Relaxed surfaces of MgCoIn (P42/mmc)

Miller indices refer to the conventional cell with roughly a = 4.3 Å, c = 5.8 Å. A slab's termination, or an adsorbate's site, needn't be the most stable one. Unless it was free, the lattice is the bulk crystal's, which may come from another functional.

A (100) slab (12 Co, 12 In and 12 Mg atoms), relaxed in r2SCAN:
36
Lattice="5.7563 0 0 0 8.8696 0 0 0 27.6444" pbc="T T F"
Mg 2.878 0 7.127
In 0 0 7.193
Co 1.456 0 9.325
Co 4.3 0 9.325
Mg 0 2.244 9.333
In 2.878 2.222 9.327
Mg 0 6.625 9.333
In 2.878 6.647 9.327
Co 1.482 4.435 9.466
Co 4.275 4.435 9.466
In 0 0 11.573
Mg 2.878 0 11.584
In 0 4.435 11.63
Mg 2.879 4.435 11.671
Co 1.429 0 13.822
Co 4.328 0 13.822
Mg 0 2.213 13.822
In 2.878 2.213 13.822
Co 1.426 4.435 13.822
Co 4.331 4.435 13.822
Mg 0 6.657 13.822
In 2.878 6.656 13.822
In 0 4.435 16.015
Mg 2.879 4.435 15.974
In 0 0 16.072
Mg 2.878 0 16.06
Co 1.482 4.435 18.178
Co 4.275 4.435 18.179
Co 1.456 0 18.319
Co 4.3 0 18.319
Mg 0 2.244 18.311
In 2.878 2.222 18.317
Mg 0 6.625 18.311
In 2.878 6.647 18.317
In 0 0 20.452
Mg 2.878 0 20.518

A (100) slab (12 Co, 12 In and 12 Mg atoms), relaxed in r2SCAN with the first 12 atoms held:
36
Lattice="5.7563 0 0 0 8.8696 0 0 0 25.427" pbc="T T F"
In 0 0 11.605
Mg 2.878 0 11.605
In 0 4.435 11.605
Mg 2.878 4.435 11.605
Co 1.439 0 13.822
Co 4.317 0 13.822
Mg 0 2.217 13.822
In 2.878 2.217 13.822
Co 1.439 4.435 13.822
Co 4.317 4.435 13.822
Mg 0 6.652 13.822
In 2.878 6.652 13.822
In 0 0 7.229
Mg 2.878 0 7.163
In 0 4.435 7.229
Mg 2.878 4.435 7.163
Co 1.461 0 9.362
Co 4.295 0 9.362
Mg 0 2.217 9.435
In 2.878 2.217 9.403
Co 1.461 4.435 9.362
Co 4.295 4.435 9.362
Mg 0 6.652 9.435
In 2.878 6.652 9.403
In 0 0 16.035
Mg 2.878 0 16.029
In 0 4.435 16.035
Mg 2.878 4.435 16.029
Co 1.447 0 18.228
Co 4.309 0 18.228
Co 1.447 4.435 18.228
Co 4.309 4.435 18.228
In 2.878 2.217 18.381
In 2.878 6.652 18.381
Mg 0 2.217 18.47
Mg 0 6.652 18.47

A (112) slab (12 Co, 12 In and 12 Mg atoms), relaxed in r2SCAN:
36
Lattice="6.2717 0 0 0 8.5129 0 0 0 24.9421" pbc="T T F"
Mg 1.635 1.227 7.04
Mg 1.501 5.483 7.04
In 4.648 1.262 7.126
In 4.76 5.518 7.126
Co 3.205 3.45 7.369
Co 6.202 7.707 7.369
Co 0.018 0.928 9.173
Co 3.118 5.185 9.173
In 1.513 3.088 9.304
In 1.623 7.345 9.304
Mg 4.772 3.105 9.363
Mg 4.636 7.361 9.363
Mg 1.549 0.824 11.369
In 4.757 0.817 11.4
Mg 1.586 5.08 11.369
In 4.65 5.074 11.4
Co 0.006 2.984 11.502
Co 3.13 7.241 11.502
Co 3.141 0.545 13.442
Co 6.266 4.801 13.442
In 1.621 2.712 13.544
In 1.514 6.969 13.544
Mg 4.685 2.705 13.575
Mg 4.722 6.962 13.575
Mg 1.636 0.424 15.58
In 4.649 0.441 15.64
Mg 1.5 4.681 15.58
In 4.759 4.697 15.64
Co 3.154 2.601 15.771
Co 6.254 6.857 15.771
Co 0.069 0.079 17.575
Co 3.066 4.336 17.575
In 1.512 2.267 17.818
In 1.624 6.524 17.818
Mg 4.771 2.303 17.904
Mg 4.637 6.559 17.904
